Relaxed structures: amorphous Fe65B19Ta16

A learned potential made each cell by melting and quenching, and DFT then relaxed it at 0 K.

A cell of the glass, with its volume free (B18Fe63Ta16), relaxed in r2SCAN:
97
Lattice="10.4178 0 0 0 10.4178 0 0 0 10.4178" pbc="T T T"
Fe 7.363 8.212 0.133
B 4.119 7.237 0.244
B 5.99 2.487 0.266
B 9.463 8.186 0.318
Fe 5.114 9.043 0.314
Fe 2.353 0.498 0.394
Fe 2.852 5.606 0.483
Fe 7.952 2.1 0.569
Fe 2.518 8.597 0.552
Ta 9.135 5.917 0.717
Fe 0.328 9.669 0.654
Ta 5.924 6.074 1.195
Fe 8.457 10.048 1.271
Fe 4.819 3.649 1.528
Fe 6.151 0.67 1.583
Ta 0.173 1.759 1.6
Fe 0.862 4.266 1.61
Fe 1.123 6.947 1.673
B 6.644 2.699 2.026
Fe 8.492 3.857 2.063
Ta 3.096 1.983 2.25
Fe 3.856 7.589 2.226
Fe 4.088 9.976 2.394
Fe 9.45 8.045 2.514
B 9.854 10.349 2.709
Fe 7.776 6.207 2.935
Ta 1.529 9.458 2.923
Ta 3.192 5.166 3
Ta 6.836 8.791 2.973
B 9.991 3.181 3.344
Fe 6.161 4.166 3.393
Ta 8.227 1.581 3.472
Ta 10.303 5.506 3.562
Fe 1.597 3.221 3.741
Fe 5.504 6.773 3.67
Fe 5.54 1.504 3.77
Fe 0.531 1.111 4.21
Fe 3.065 0.504 4.43
Fe 9.206 9.595 4.446
Fe 3.911 3.077 4.585
Fe 5.163 9.63 4.615
Fe 8.336 4.293 4.681
Fe 0.527 7.583 4.74
Ta 3.148 7.655 4.673
B 6.833 5.709 4.779
Fe 8.44 7.336 5.012
Fe 4.819 5.16 5.332
Fe 10.332 3.179 5.443
B 7.256 9.122 5.502
B 8.431 2.389 5.608
Fe 6.348 3.116 5.71
Ta 2.105 4.971 5.716
Fe 5.875 7.416 5.92
Fe 0.842 9.677 5.927
Fe 2.133 1.965 5.999
Fe 4.736 1.338 6.249
Fe 10.003 5.427 6.203
B 8.968 9.338 6.422
Fe 7.676 5.766 6.631
B 5.827 9.416 6.569
Ta 7.412 0.711 6.73
Fe 9.944 1.17 6.769
Ta 3.372 9.578 6.845
Fe 1.711 7.462 6.948
Fe 3.947 6.497 7.026
Fe 3.852 3.474 7.143
Fe 9.8 7.507 7.283
B 1.437 0.746 7.438
Ta 8.356 3.469 7.59
Fe 5.807 4.702 7.606
Fe 7.5 8.325 7.595
B 0.815 5.807 7.773
Ta 0.988 3.374 7.855
Fe 5.309 0.003 8.302
Fe 3.133 1.451 8.433
Fe 5.984 2.329 8.401
Fe 5.363 8.094 8.452
Fe 2.572 5.305 8.551
B 8.752 1.487 8.728
Fe 9.502 5.407 8.676
Ta 9.411 9.629 8.742
Fe 1.594 9.566 8.766
Fe 7.244 6.294 8.942
Fe 3.105 7.693 8.938
Fe 0.611 1.289 9.288
Fe 4.88 5.918 9.303
B 8.949 7.407 9.264
B 3.589 9.811 9.346
Fe 0.729 7.205 9.536
Fe 4.4 3.616 9.647
Fe 7.093 0.198 9.691
B 0.821 4.944 9.947
Fe 9.748 3.354 10.027
Fe 7.022 4.166 10.002
B 9.317 0.895 10.259
Fe 4.516 1.163 10.338
Fe 2.099 3.071 10.301

A cell of the glass, with its volume free (B20Fe67Ta16), relaxed in r2SCAN:
103
Lattice="10.5912 0 0 0 10.5912 0 0 0 10.5912" pbc="T T T"
Ta 7.617 1.281 0.012
Fe 2.14 0.631 0.123
Fe 5.594 2.864 0.096
Fe 7.084 6.297 0.051
B 8.959 3.067 0.508
Fe 4.709 0.583 0.606
Fe 1.027 8.876 0.58
Fe 0.019 1.993 0.701
B 3.594 2.5 0.674
Fe 9.865 7.133 0.715
Fe 9.805 4.897 0.784
Ta 5.254 8.336 0.872
B 3.175 9.478 0.978
Ta 1.891 5.971 1.135
Fe 5.003 5.695 1.442
Ta 7.207 4.152 1.599
Fe 6.842 10.222 1.642
Fe 9.821 10.396 1.596
B 3.187 3.973 1.673
Fe 2.388 1.951 2.277
B 9.402 3.325 2.264
Ta 7.47 7.157 2.342
Fe 8.267 1.592 2.434
Fe 2.772 7.922 2.488
Fe 1.781 10.254 2.564
Fe 4.411 10.105 2.669
Ta 4.907 2.629 2.752
Ta 0.882 4.204 2.769
Ta 10.391 7.746 3.012
Fe 0.184 1.639 3.115
Fe 8.892 5.278 3.177
B 6.225 9.056 3.168
Fe 4.95 7.504 3.437
Fe 8.328 9.481 3.363
Ta 3.603 5.231 3.613
B 1.575 6.404 3.689
B 10.408 10.11 3.652
Fe 6.42 0.553 3.825
Fe 6.33 5.323 3.845
Fe 7.242 3.004 4.069
B 3.318 9.222 4.132
B 10.576 5.768 4.327
Fe 1.398 9.067 4.536
Fe 3.594 0.781 4.551
Fe 2.129 2.78 4.616
Fe 8.978 0.878 4.658
Ta 9.682 3.568 4.86
Fe 6.996 8.037 4.941
Fe 3.132 7.359 5.062
Fe 0.816 0.685 5.228
Fe 5.082 9.397 5.156
Fe 1.667 4.995 5.367
Fe 9.543 9.06 5.416
Fe 4.292 3.701 5.501
Fe 0.73 7.22 5.629
Fe 5.705 1.836 5.655
Ta 8.684 6.385 5.702
Fe 5.338 6.397 5.83
Fe 7.294 10.218 5.981
Fe 6.695 4.252 6.054
B 3.494 5.488 6.143
Fe 2.884 9.617 6.399
Fe 8.002 2.079 6.488
B 0.751 9.432 6.506
Fe 2.721 1.744 6.668
Fe 0.156 2.55 6.863
Fe 0.131 5.386 7.082
Fe 9.703 0.171 7.238
B 1.264 0.377 7.228
B 4.439 2.762 7.292
Ta 4.902 0.366 7.391
Fe 8.663 4.204 7.42
Fe 5.488 8.261 7.428
Fe 7.961 8.505 7.517
Ta 2.77 7.145 7.595
Fe 10.392 7.944 7.559
Ta 2.289 4.06 7.849
Fe 4.629 4.824 7.917
Fe 6.736 5.805 8.014
Fe 7.457 0.462 8.207
B 2.67 0.419 8.297
Fe 6.326 2.928 8.288
Fe 1.326 9.409 8.687
Fe 9.137 2.151 8.801
Fe 1.059 1.689 8.88
Ta 8.977 6.397 8.949
B 6.797 7.705 9.142
Fe 3.72 2.053 9.157
Fe 10.489 4.02 9.191
Fe 3.728 9.531 9.299
B 5.657 1.16 9.407
B 2.82 5.785 9.415
Fe 0.88 6.638 9.394
Fe 4.88 6.726 9.376
Fe 6.094 9.671 9.5
B 10.29 8.357 9.598
Fe 7.873 4.121 9.708
Fe 10.022 10.534 9.687
B 5.884 4.781 9.895
Fe 3.917 4.423 10.285
Fe 2.954 7.657 10.387
Fe 1.811 3.436 10.58
Ta 8.221 8.89 10.571

A cell of the glass, with its volume free (B18Fe63Ta16), relaxed in r2SCAN:
97
Lattice="10.4111 0 0 0 10.4111 0 0 0 10.4111" pbc="T T T"
Fe 4.926 1.207 0.046
Ta 7.47 10.328 0.032
Ta 7.613 2.774 0.144
Fe 10.316 2.15 0.183
Fe 5.699 7.843 0.222
Fe 2.434 0.922 0.325
B 10.036 0.124 0.389
Ta 0.988 8.541 0.399
Fe 5.352 3.526 1.003
Fe 7.679 6.796 1.244
Fe 3.422 7.428 1.304
B 2.761 9.599 1.339
B 9.736 6.979 1.424
Fe 9.144 8.877 1.392
B 3.634 2.378 1.516
Fe 5.377 5.862 1.466
Fe 4.817 9.65 1.467
Ta 9.457 4.583 1.614
Fe 1.054 6.099 1.557
B 7.063 4.69 1.66
Ta 3.11 4.727 1.871
Fe 1.489 2.616 2.002
Fe 8.929 1.028 2.068
Fe 0.807 0.082 2.245
Fe 6.181 1.343 2.177
B 5.278 7.715 2.337
Fe 3.513 0.739 2.666
Ta 7.03 9.157 2.691
Fe 7.609 3.034 2.978
B 2.249 6.759 3.01
Fe 5.518 4.136 3.249
Fe 0.544 7.931 3.193
Fe 2.692 8.941 3.271
Fe 8.92 6.946 3.358
B 9.227 9.407 3.428
Fe 6.551 6.371 3.541
Fe 4.124 6.489 3.564
Fe 3.203 2.768 3.749
B 5.408 0.216 3.783
Fe 10.209 2.553 3.798
B 9.954 0.47 4.001
Ta 1.12 4.956 4.145
Fe 8.93 4.678 4.189
Fe 7.886 0.78 4.282
Fe 1.542 0.857 4.309
Fe 4.917 8.634 4.281
Fe 5.591 2.165 4.596
B 8.478 2.816 4.889
B 7.871 6.154 5.085
Fe 3.653 0.394 5.162
Ta 7.868 8.427 5.23
Ta 4.003 4.679 5.33
Ta 2.487 7.396 5.322
Fe 0.067 9.245 5.288
Fe 6.842 4.283 5.443
Fe 10.091 6.562 5.604
Fe 1.871 2.701 5.805
B 3.968 2.313 5.895
Fe 5.598 6.895 5.905
Fe 9.95 1.315 6.037
Ta 5.875 10.399 6.183
Fe 7.516 1.991 6.368
Fe 9.642 3.865 6.452
Fe 1.852 10.326 6.686
B 5.48 2.797 6.802
Fe 1.419 5.144 6.9
Fe 3.999 8.742 6.935
Fe 9.179 8.062 7.327
B 6.796 8.342 7.293
Ta 7.82 6.047 7.374
B 10.214 9.971 7.353
Fe 5.492 4.964 7.506
Fe 3.492 3.658 7.553
Fe 3.378 6.323 7.589
Fe 8.017 10.1 7.581
B 10.097 6.039 7.652
Ta 1.171 8.01 7.799
Ta 3.751 1.141 7.993
Fe 7.383 3.577 7.974
Ta 1.114 2.68 8.21
Fe 6.487 1.342 8.434
Fe 9.073 1.709 8.421
Fe 5.469 7.155 8.374
Fe 5.702 9.542 8.721
B 2.389 4.709 8.765
Fe 1 0.267 8.962
Fe 9.402 4.272 9.017
Fe 5.293 3.215 9.094
Fe 9.543 9.332 9.249
Fe 7.647 7.917 9.284
Ta 3.406 8.949 9.513
Fe 9.787 6.6 9.73
Fe 4.289 5.408 9.763
Fe 2.075 6.428 9.781
Fe 6.925 5.3 9.874
Fe 3.103 3.144 10.065
Fe 1.025 4.358 10.32

A cell of the glass, with its volume free (B20Fe67Ta16), relaxed in r2SCAN:
103
Lattice="10.5839 0 0 0 10.5839 0 0 0 10.5839" pbc="T T T"
Ta 5.11 7.577 0.323
Fe 7.461 8.452 0.329
Fe 5.463 10.081 0.639
Fe 9.889 1.95 0.724
Fe 1.008 0.202 0.785
Fe 3.817 3.471 0.839
Fe 7.83 3.37 0.855
Fe 5.867 4.894 0.879
Fe 0.743 8.358 0.927
B 3.87 5.651 1.025
B 2.396 6.884 1.159
B 9.28 7.815 1.156
Fe 2.988 9.03 1.251
Ta 5.695 1.85 1.503
Fe 0.13 6.174 1.464
Fe 9.359 9.928 1.68
Ta 8.194 5.789 1.924
Fe 1.635 2.199 2.218
Fe 3.525 0.605 2.336
B 10.39 1.056 2.38
Fe 7.11 10.438 2.431
Fe 10.116 3.691 2.512
Ta 2.047 4.85 2.528
B 4.464 4.878 2.569
Fe 3.932 6.983 2.643
Fe 7.549 8.178 2.666
Fe 8.38 1.886 2.8
Fe 5.171 9.113 2.819
Fe 6.253 3.794 2.929
Fe 9.957 7.937 3.076
Fe 1.729 7.367 3.322
Fe 3.843 2.888 3.418
Ta 1.146 9.993 3.391
B 3.217 8.843 3.492
Fe 5.966 6.355 3.583
Fe 10.233 5.6 4.025
B 2.316 1.476 4.061
Fe 10.523 1.552 4.305
Fe 8.823 10.054 4.321
Ta 5.976 1.183 4.448
B 7.423 2.977 4.399
Fe 7.792 4.982 4.457
Fe 3.695 10.532 4.546
Fe 3.721 5.349 4.629
Fe 1.616 3.467 4.718
Fe 8.247 7.275 4.746
B 1.634 5.788 4.789
Fe 6.543 9.028 4.827
B 8.258 1.57 4.97
Fe 9.43 3.465 5.076
Fe 4.404 7.899 5.053
Fe 5.508 3.75 5.213
B 0.097 10.16 5.414
Ta 0.143 7.693 5.597
Fe 3.576 2.089 5.756
Fe 2.272 9.231 5.838
Fe 1.547 0.94 5.98
B 0.31 2.655 6.171
Fe 0.543 4.891 6.357
Ta 6.094 6.056 6.424
Fe 7.244 0.176 6.493
Fe 9.504 1.098 6.491
Fe 7.467 3.362 6.468
Fe 8.879 5.815 6.611
Ta 2.789 6.662 6.746
Fe 3.618 4.226 6.755
Ta 4.721 10.131 6.79
B 6.348 8.44 6.861
Fe 8.459 8.625 6.94
Fe 5.443 1.997 7.171
Fe 0.021 9.722 7.354
Fe 1.678 2.82 7.601
B 5.649 4.016 7.56
B 1.461 8.345 7.579
Fe 9.644 3.361 7.697
B 3.049 8.835 7.802
Fe 4.835 7.737 8.072
B 8.671 10.525 8.14
Fe 2.735 0.708 8.156
Fe 7.664 1.779 8.233
Fe 0.034 7.099 8.174
B 9.953 5.245 8.334
Fe 1.595 4.993 8.44
Fe 7.156 7.25 8.625
Fe 3.735 2.934 8.798
Ta 7.625 4.651 8.826
Fe 6.714 9.55 8.757
Ta 10.533 1.214 8.977
Fe 5.353 0.888 9.237
Ta 4.547 5.387 9.166
Fe 1.545 9.53 9.396
Fe 2.61 7.372 9.533
Fe 4.027 9.477 9.454
B 8.776 2.726 9.646
Ta 9.554 9.055 9.682
Fe 5.947 3.042 9.765
Fe 9.106 6.554 10.037
Fe 1.74 2.691 10.344
Ta 10.299 4.294 10.368
B 7.009 6.317 10.443
Ta 7.876 0.675 10.497
Fe 3.269 0.912 10.58
Fe 2.153 5.19 10.562
